Relaxed structures from a DFT study of SiMe2(NMe2)2 adsorbed on bare amorphous InGaZnO4

They can include metastable forms and reference structures, such as a clean host or a free molecule. Learned potentials proposed many of the starting structures, and made any amorphous part.

A slab (C6Ga12H24In12N2O51SiZn12), relaxed in r2SCAN+rVV10 with the first 49 atoms held:
120
Lattice="10.829 0 0 0.3179 10.7511 0 0 0 32" pbc="T T F"
H 6.159 1.301 5.038
H 9.985 6.903 5
O 6.706 1.677 5.732
H 1.831 8.44 5.737
O 10.09 6.826 5.95
H 6.772 5.285 6.134
O 8.868 9.608 6.05
O 2.513 8.651 6.381
H 3.297 10.146 6.561
Zn 3.717 7.121 6.902
Zn 6.086 3.032 7.03
O 6.423 4.947 6.963
O 2.601 5.678 7.016
In 7.698 0.346 7.124
Zn 0.766 6.134 7.088
Ga 9.493 8.29 7.071
O 3.888 10.652 7.162
O 5.386 7.717 7.442
O 4.489 2.702 8.114
O 0.259 7.92 8.051
O 1.716 3.176 8.243
Zn 1.709 9.127 8.236
Ga 4.83 9.322 8.173
O 7.258 2.042 8.269
In 2.622 1.39 8.402
H 9.552 5.044 8.396
O 10.501 5.272 8.447
O 8.415 7.617 8.45
O 6.345 10.305 8.376
In 3.377 4.463 8.578
In 6.727 6.307 8.645
O 9.246 10.389 8.787
O 0.994 0.127 8.881
O 3.435 8.629 9.243
In 5.629 1.426 9.6
O 8.09 4.944 9.619
O 4.987 5.459 9.582
Ga 10.218 0.599 9.681
O 9.913 2.411 9.734
Zn 8.079 2.971 9.749
In 10.23 7.105 9.838
In 7.68 9.351 9.783
In 0.573 3.853 9.89
O 3.678 0.929 10.12
O 2.184 5.177 10.183
Zn 4.381 7.154 10.381
O 6.287 7.765 10.385
O 6.467 2.804 10.964
Zn 2.419 8.977 10.968
O 6.559 0.066 11.007
O 0.603 8.402 11.031
O 10.438 5.525 11.189
O 8.827 8.29 11.18
Zn 5.688 4.551 11.288
O 1.493 2.47 11.439
Ga 8.703 5.001 11.411
O 9.989 0.261 11.519
Ga 2.928 1.282 11.788
O 3.239 7.316 11.91
Ga 7.122 7.502 12.097
Ga 10.195 9.239 12.134
In 2.356 5.417 12.221
O 7.158 5.651 12.167
O 9.026 3.41 12.269
O 2.861 10.281 12.262
In 10.631 1.978 12.63
O 4.252 4.577 12.605
In 6.423 1.165 12.687
O 4.362 1.686 12.894
O 5.781 8.361 13.225
Zn 3.883 8.424 13.392
O 8.367 7.822 13.533
Ga 4.707 3.29 13.84
O 1.216 4.732 13.812
O 6.544 2.894 13.949
O 10.63 9.653 13.921
Zn 1.854 10.372 13.925
Ga 8.287 3.397 13.986
O 1.334 1.479 14.05
O 7.479 10.629 14.242
O 9.351 1.935 14.342
Ga 7.043 8.882 14.473
O 2.509 8.723 14.663
O 8.878 4.939 14.827
Zn 9.017 0.127 14.863
In 1.958 3.106 15.148
Ga 8.594 6.79 15.051
Ga 10.777 5.091 15.168
Zn 0.712 8.339 15.185
O 3.91 3.318 15.434
O 10.413 6.867 15.546
O 7.376 7.827 15.944
O 0.542 3.896 16.363
H 0.963 0.568 16.472
H 2.662 10.206 16.457
H 6.885 0.69 16.711
H 8.571 2.252 16.71
N 8.919 0.189 17.011
H 10.25 1.897 17.024
C 1.777 10.514 17.017
N 0.865 9.35 17.143
H 7.475 9.737 17.14
C 7.468 0.012 17.335
C 9.235 1.623 17.301
H 2.527 8.065 17.267
H 8.671 7.879 17.628
H 1.011 7.344 17.833
C 1.608 8.255 17.826
H 1.774 0.135 17.998
Si 10.206 9.8 18.024
H 7.281 0.26 18.387
H 9.066 1.845 18.358
C 9.231 8.296 18.466
H 9.879 7.528 18.889
H 1.877 8.525 18.854
H 8.503 8.569 19.235
H 0.129 0.825 19.471
C 10.684 10.671 19.605
H 9.464 0.194 20.158
H 0.419 9.986 20.243

A slab (C6Ga12H24In12N2O51SiZn12), relaxed in r2SCAN+rVV10 with the first 49 atoms held:
120
Lattice="10.829 0 0 0.3179 10.7511 0 0 0 32" pbc="T T F"
H 6.159 1.301 5.038
H 9.985 6.903 5
O 6.706 1.677 5.732
H 1.831 8.44 5.737
O 10.09 6.826 5.95
H 6.772 5.285 6.134
O 8.868 9.608 6.05
O 2.513 8.651 6.381
H 3.297 10.146 6.561
Zn 3.717 7.121 6.902
Zn 6.086 3.032 7.03
O 6.423 4.947 6.963
O 2.601 5.678 7.016
In 7.698 0.346 7.124
Zn 0.766 6.134 7.088
Ga 9.493 8.29 7.071
O 3.888 10.652 7.162
O 5.386 7.717 7.442
O 4.489 2.702 8.114
O 0.259 7.92 8.051
O 1.716 3.176 8.243
Zn 1.709 9.127 8.236
Ga 4.83 9.322 8.173
O 7.258 2.042 8.269
In 2.622 1.39 8.402
H 9.552 5.044 8.396
O 10.501 5.272 8.447
O 8.415 7.617 8.45
O 6.345 10.305 8.376
In 3.377 4.463 8.578
In 6.727 6.307 8.645
O 9.246 10.389 8.787
O 0.994 0.127 8.881
O 3.435 8.629 9.243
In 5.629 1.426 9.6
O 8.09 4.944 9.619
O 4.987 5.459 9.582
Ga 10.218 0.599 9.681
O 9.913 2.411 9.734
Zn 8.079 2.971 9.749
In 10.23 7.105 9.838
In 7.68 9.351 9.783
In 0.573 3.853 9.89
O 3.678 0.929 10.12
O 2.184 5.177 10.183
Zn 4.381 7.154 10.381
O 6.287 7.765 10.385
O 6.467 2.804 10.964
Zn 2.419 8.977 10.968
O 6.557 0.062 10.999
O 0.607 8.402 11.028
O 10.437 5.528 11.192
O 8.831 8.295 11.176
Zn 5.703 4.554 11.285
O 1.501 2.452 11.42
Ga 8.7 5.004 11.414
O 9.988 0.272 11.517
Ga 2.932 1.262 11.8
O 3.249 7.319 11.924
Ga 7.125 7.519 12.109
Ga 10.193 9.253 12.116
In 2.382 5.405 12.217
O 7.158 5.665 12.166
O 9.03 3.411 12.268
O 2.885 10.252 12.295
In 10.648 1.987 12.624
O 4.264 4.561 12.598
In 6.438 1.146 12.684
O 4.376 1.663 12.893
O 5.809 8.402 13.241
Zn 3.913 8.504 13.351
O 8.379 7.828 13.535
Ga 4.714 3.271 13.827
O 1.253 4.723 13.818
O 6.552 2.885 13.92
O 10.679 9.615 13.894
O 1.394 1.496 14.013
Ga 8.297 3.375 13.991
Zn 1.869 10.396 13.994
O 7.539 10.631 14.225
O 9.397 1.944 14.346
Ga 7.071 8.895 14.515
O 2.527 8.728 14.673
O 8.875 4.929 14.815
Zn 0.814 8.053 14.758
Zn 9.052 0.133 14.879
Ga 8.602 6.778 15.041
Ga 10.766 5.029 15.139
In 1.985 3.087 15.182
O 3.942 3.285 15.435
O 10.458 6.83 15.448
O 7.409 7.803 15.957
H 7.086 2.394 16.12
H 5.553 0.837 16.228
O 0.514 3.844 16.343
H 5.552 9.838 16.308
H 0.587 0.339 16.559
H 10.509 1.839 16.833
N 9.352 0.043 16.919
H 8.555 3.024 16.908
H 10.735 8.967 16.882
C 5.744 10.748 16.907
C 10.611 0.799 17.145
C 7.625 2.471 17.065
H 8.989 8.801 17.175
C 9.87 9.406 17.389
H 4.515 0.165 17.496
H 6.996 3.056 17.741
Si 7.952 0.817 17.823
N 6.888 10.571 17.776
H 6.637 8.509 18.13
H 0.076 0.756 18.199
H 10.093 9.382 18.462
C 6.712 9.449 18.687
H 5.801 9.58 19.286
H 7.554 9.372 19.375
C 8.542 1.018 19.585
H 9.257 1.841 19.651
H 9.013 0.136 20.019
H 7.686 1.276 20.212

A slab (C6Ga12H24In12N2O51SiZn12), relaxed in r2SCAN+rVV10 with the first 49 atoms held:
120
Lattice="10.829 0 0 0.3179 10.7511 0 0 0 32" pbc="T T F"
H 6.159 1.301 5.038
H 9.985 6.903 5
O 6.706 1.677 5.732
H 1.831 8.44 5.737
O 10.09 6.826 5.95
H 6.772 5.285 6.134
O 8.868 9.608 6.05
O 2.513 8.651 6.381
H 3.297 10.146 6.561
Zn 3.717 7.121 6.902
Zn 6.086 3.032 7.03
O 6.423 4.947 6.963
O 2.601 5.678 7.016
In 7.698 0.346 7.124
Zn 0.766 6.134 7.088
Ga 9.493 8.29 7.071
O 3.888 10.652 7.162
O 5.386 7.717 7.442
O 4.489 2.702 8.114
O 0.259 7.92 8.051
O 1.716 3.176 8.243
Zn 1.709 9.127 8.236
Ga 4.83 9.322 8.173
O 7.258 2.042 8.269
In 2.622 1.39 8.402
H 9.552 5.044 8.396
O 10.501 5.272 8.447
O 8.415 7.617 8.45
O 6.345 10.305 8.376
In 3.377 4.463 8.578
In 6.727 6.307 8.645
O 9.246 10.389 8.787
O 0.994 0.127 8.881
O 3.435 8.629 9.243
In 5.629 1.426 9.6
O 8.09 4.944 9.619
O 4.987 5.459 9.582
Ga 10.218 0.599 9.681
O 9.913 2.411 9.734
Zn 8.079 2.971 9.749
In 10.23 7.105 9.838
In 7.68 9.351 9.783
In 0.573 3.853 9.89
O 3.678 0.929 10.12
O 2.184 5.177 10.183
Zn 4.381 7.154 10.381
O 6.287 7.765 10.385
O 6.467 2.804 10.964
Zn 2.419 8.977 10.968
O 6.545 0.062 10.986
O 0.615 8.411 10.985
O 10.436 5.526 11.195
O 8.835 8.284 11.173
Zn 5.717 4.57 11.283
O 1.512 2.468 11.41
Ga 8.694 5.02 11.421
O 9.993 0.282 11.531
Ga 2.928 1.266 11.792
O 3.221 7.306 11.907
Ga 10.199 9.235 12.066
In 2.373 5.384 12.219
O 7.161 5.691 12.175
Ga 7.104 7.561 12.18
O 9.015 3.408 12.264
O 2.893 10.255 12.288
In 10.665 2.041 12.61
O 4.28 4.595 12.602
In 6.397 1.153 12.664
O 4.355 1.706 12.881
O 5.767 8.355 13.332
Zn 3.893 8.466 13.331
O 8.335 7.901 13.58
Ga 4.715 3.305 13.829
O 1.227 4.676 13.799
O 10.715 9.57 13.843
O 1.389 1.485 13.998
O 6.543 2.867 13.956
Ga 8.285 3.361 13.989
Zn 1.857 10.387 13.971
O 7.501 10.579 14.111
Zn 9.023 0.07 14.415
O 9.399 1.924 14.35
O 2.5 8.709 14.638
Ga 6.886 8.911 14.746
O 8.887 4.905 14.793
Zn 0.82 8.001 14.759
H 4.482 10.731 14.929
Ga 8.61 6.768 14.999
In 1.973 3.063 15.194
Ga 10.761 4.999 15.157
O 3.926 3.32 15.429
O 10.464 6.807 15.44
H 5.426 1.041 15.561
C 4.739 0.241 15.823
O 7.462 7.674 16.025
H 4.064 8.611 16.071
N 5.798 9.81 16.317
O 0.531 3.834 16.363
H 8.539 0.711 16.469
H 9.002 9.635 16.452
H 4.05 0.622 16.584
C 4.82 8.81 16.832
H 7.247 2.279 16.969
C 8.711 10.528 17.02
H 5.343 7.892 17.086
H 5.576 2.799 17.21
C 6.453 2.366 17.71
H 4.298 9.201 17.713
Si 6.962 10.318 17.662
H 9.382 10.58 17.883
N 6.151 1.073 18.311
H 6.794 3.068 18.48
H 7.317 8.071 18.515
H 4.157 1.56 18.849
C 6.969 9.001 18.967
C 5.088 1.18 19.294
H 6.002 8.812 19.431
H 4.88 0.214 19.753
H 7.669 9.294 19.754
H 5.374 1.876 20.091
